Relaxed surfaces of SrWMoO7 (P21/c)

Miller indices refer to the conventional cell with roughly a = 7.7 Å, b = 6.4 Å, c = 14.0 Å, beta = 114.0°. A slab's termination, or an adsorbate's site, needn't be the most stable one. Unless it was free, the lattice is the bulk crystal's, which may come from another functional.

A (001) slab (4 Mo, 28 O, 4 Sr and 4 W atoms), relaxed in r2SCAN:
40
Lattice="6.4038 0 0 0 7.7365 0 0 0 29.3345" pbc="T T F"
O 4.885 2.894 7.89
O 2.66 5.761 8.901
O 4.268 0.259 8.959
Mo 4.37 2.117 9.302
O 2.805 2.744 9.762
W 3.764 6.501 10.023
O 5.22 5.553 10.093
Sr 0.973 4.288 10.193
O 5.605 2.496 10.525
O 3.742 0.315 11.444
O 2.698 5.875 11.497
O 0.933 0.33 12.176
O 0.946 3.646 12.686
W 2.476 7.524 12.734
Sr 5.43 1.798 12.935
O 3.765 3.658 13.133
Mo 2.249 4.224 13.731
O 2.948 0.972 13.962
O 2.173 6.091 13.967
O 5.203 7.149 14.012
O 2.001 3.588 15.322
O 6.149 2.028 15.372
O 5.375 4.646 15.367
Mo 5.451 6.513 15.604
O 0.563 7.079 16.201
Sr 2.228 1.202 16.4
W 5.678 3.214 16.601
O 4.148 7.091 16.648
O 4.135 2.671 17.158
O 5.9 4.862 17.838
O 0.54 2.686 17.891
O 2.403 0.505 18.81
Sr 4.175 6.449 19.141
O 2.019 5.184 19.241
W 0.562 4.236 19.312
O 6.007 0.257 19.573
Mo 1.168 0.884 20.032
O 1.066 2.742 20.375
O 5.862 4.976 20.433
O 1.683 0.106 21.445

A (001) slab (4 Mo, 28 O, 4 Sr and 4 W atoms), relaxed in r2SCAN with the first 14 atoms held:
40
Lattice="6.4038 0 0 0 7.7365 0 0 0 28.0147" pbc="T T F"
Mo 5.415 6.586 11.814
O 0.547 7.14 12.381
Sr 2.229 1.234 12.624
W 5.623 3.239 12.757
O 4.137 7.199 12.865
O 4.116 2.705 13.406
O 0.56 2.765 13.954
O 5.844 4.972 14.061
O 2.288 5.032 14.609
O 2.266 0.537 15.15
W 0.781 4.497 15.257
Sr 4.175 6.502 15.391
O 5.857 0.597 15.634
Mo 0.989 1.151 16.201
O 3.928 0.349 7.825
O 1.125 7.721 7.831
O 1.225 3.234 8.673
W 2.579 7.5 8.768
Sr 5.868 1.51 8.936
O 4.026 3.122 9.152
O 2.679 5.705 9.3
Mo 2.532 3.854 9.631
O 2.339 0.794 10.18
O 5.147 7.234 10.232
O 2.202 3.55 11.308
O 6.02 2.087 11.493
O 5.324 4.722 11.579
O 1.08 3.014 16.436
O 0.384 5.649 16.521
O 4.202 4.187 16.706
O 1.257 0.502 17.783
O 4.065 6.942 17.835
Mo 3.872 3.882 18.384
O 3.725 2.031 18.714
O 2.378 4.614 18.863
Sr 0.535 6.227 19.078
W 3.824 0.237 19.247
O 5.179 4.502 19.342
O 5.278 0.015 20.184
O 2.476 7.388 20.19
